Relaxed crystal structures

Ti5Si (R32), relaxed in r2SCAN:
{"group": "R32", "cell": {"a": 5.033, "c": 13.266}, "sites": [["Ti", "6c", 0, 0, 0.1511], ["Ti", "9d", 0.6038, 0, 0], ["Si", "3b", 0, 0, 0.5]]}

Ti3Os2Zn (P4/mmm), relaxed in r2SCAN:
{"group": "P4/mmm", "cell": {"a": 3.096, "c": 9.253}, "sites": [["Ti", "1a", 0, 0, 0], ["Ti", "2g", 0, 0, 0.3291], ["Os", "2h", 0.5, 0.5, 0.1678], ["Zn", "1d", 0.5, 0.5, 0.5]]}

Ti3Os2Zn (P-3m1), relaxed in r2SCAN:
{"group": "P-3m1", "cell": {"a": 4.367, "c": 5.376}, "sites": [["Zn", "1a", 0, 0, 0], ["Ti", "1b", 0, 0, 0.5], ["Os", "2d", "1/3", "2/3", 0.3284], ["Ti", "2d", "1/3", "2/3", 0.8288]]}
